Relaxed structures: F-43m ZnS(110) on Pnma CaTiO3(001)

2 cells of ZnS(110) on 1 of CaTiO3(001), with [001] along [100]; the film is strained by +1.4% and +0.3% in the plane and −0.6% along its normal. The learned potential PET-MAD placed the film on the substrate, for up to three pairs of terminations. DFT then relaxed up to 6 Å on each side of the interface, with the rest of the substrate held and the rest of the film rigid, and the same atoms of each slab alone.

The interface (14 Ca, 42 O, 20 S, 14 Ti and 20 Zn atoms), relaxed in r2SCAN+rVV10:
110
Lattice="5.4441 0 0 0 7.62 0 0 0 50.4" pbc="T T F"
O 1.772 0.066 6.798
O 1.772 3.748 6.798
O 5.259 5.718 7.272
Ca 2.885 5.718 7.497
Ca 2.925 1.909 7.708
O 5.277 1.907 7.736
Ti 0.283 3.86 7.725
Ti 0.284 7.574 7.724
O 3.809 4.017 8.805
O 3.809 7.417 8.806
O 1.05 4.062 9.353
O 1.051 7.368 9.351
O 2.573 1.905 9.983
Ti 2.793 0.005 10.359
Ca 0.244 1.906 10.434
Ti 2.794 3.811 10.36
Ca 5.234 5.717 10.376
O 2.837 5.715 10.774
O 4.298 0.312 11.508
O 4.297 3.498 11.508
O 1.579 0.304 11.945
O 1.579 3.506 11.945
O 0.099 5.715 12.659
Ca 2.947 1.905 13.023
Ti 0 0 13.067
Ti 0 3.81 13.067
Ca 2.497 5.715 13.111
O 5.345 1.905 13.475
O 3.865 4.114 14.189
O 3.865 7.316 14.189
O 1.143 4.114 14.626
O 1.143 7.316 14.626
O 2.623 1.905 15.34
Ti 2.722 0 15.748
Ti 2.722 3.81 15.748
Ca 5.219 5.715 15.704
Ca 0.225 1.905 15.792
O 2.821 5.715 16.156
O 4.302 0.304 16.87
O 4.302 3.506 16.87
O 1.579 0.304 17.307
O 1.579 3.506 17.307
O 0.099 5.715 18.021
Ti 0 0 18.429
Ca 2.947 1.905 18.385
Ti 0 3.81 18.429
Ca 2.497 5.715 18.473
O 5.345 1.905 18.837
O 3.868 4.099 19.516
O 3.868 7.331 19.516
O 1.154 4.098 20.011
O 1.154 7.332 20.011
O 2.638 1.905 20.749
Ca 5.216 5.715 21.039
Ca 0.24 1.905 21.131
Ti 2.692 3.823 21.114
Ti 2.692 7.606 21.115
O 2.872 5.715 21.446
O 4.443 0.193 22.094
O 4.443 3.616 22.094
O 1.772 0.185 22.765
O 1.772 3.624 22.765
O 0.215 5.714 23.441
Ti 5.345 0.017 23.656
Ti 5.345 3.792 23.656
Ca 2.643 5.714 23.791
O 0.098 1.904 23.853
Ca 2.83 1.904 23.948
O 3.941 3.928 24.783
O 3.941 7.5 24.783
S 1.936 1.902 26.546
S 1.801 5.713 26.481
Zn 3.199 3.86 26.647
Zn 3.199 7.565 26.647
Zn 0.556 1.902 28.392
S 4.662 3.811 28.415
Zn 0.553 5.712 28.417
S 4.663 7.613 28.415
Zn 3.277 0.002 30.294
S 1.924 1.901 30.293
Zn 3.277 3.801 30.294
S 1.936 5.712 30.294
Zn 0.558 1.901 32.177
S 4.653 3.806 32.176
Zn 0.558 5.711 32.177
S 4.653 7.616 32.176
S 1.931 1.901 34.063
Zn 3.28 3.806 34.064
S 1.931 5.711 34.063
Zn 3.28 7.616 34.064
Zn 0.558 1.901 35.951
S 4.653 3.806 35.95
Zn 0.558 5.711 35.951
S 4.653 7.616 35.95
S 1.931 1.901 37.837
Zn 3.28 3.806 37.838
S 1.931 5.711 37.837
Zn 3.28 7.616 37.838
S 4.638 0.003 39.739
Zn 0.553 1.908 39.697
S 4.638 3.813 39.739
Zn 0.553 5.718 39.697
S 1.934 1.913 41.592
S 1.934 5.723 41.592
Zn 3.288 0.008 41.686
Zn 3.288 3.818 41.686
Zn 0.184 1.915 43.042
Zn 0.184 5.725 43.042
S 4.573 0.01 43.6
S 4.573 3.82 43.6

The strained slab of F-43m ZnS(110) alone (20 S and 20 Zn atoms), relaxed in r2SCAN+rVV10:
40
Lattice="5.4441 0 0 0 7.62 0 0 0 30.24" pbc="T T F"
S 1.853 1.903 6.524
S 1.852 5.712 6.524
Zn 2.907 -0.001 7.08
Zn 2.908 3.808 7.081
Zn 0.571 1.901 8.444
Zn 0.571 5.712 8.441
S 4.66 3.806 8.537
S 4.659 7.616 8.536
S 1.921 1.9 10.391
Zn 3.281 3.806 10.432
S 1.92 5.71 10.39
Zn 3.281 7.615 10.432
Zn 0.569 1.897 12.293
S 4.665 3.803 12.292
Zn 0.569 5.707 12.293
S 4.665 7.612 12.292
S 1.942 1.898 14.179
Zn 3.291 3.803 14.18
S 1.942 5.708 14.179
Zn 3.291 7.612 14.18
Zn 0.569 1.897 16.067
S 4.665 3.803 16.066
Zn 0.569 5.707 16.067
S 4.665 7.612 16.066
S 1.942 1.898 17.953
Zn 3.291 3.803 17.954
S 1.942 5.708 17.953
Zn 3.291 7.612 17.954
Zn 0.564 1.905 19.813
Zn 0.564 5.715 19.813
S 4.65 0 19.855
S 4.65 3.809 19.855
S 1.945 1.91 21.707
S 1.945 5.72 21.707
Zn 3.299 0.005 21.802
Zn 3.299 3.815 21.802
Zn 0.195 1.912 23.158
Zn 0.195 5.722 23.158
S 4.584 0.006 23.716
S 4.584 3.816 23.716
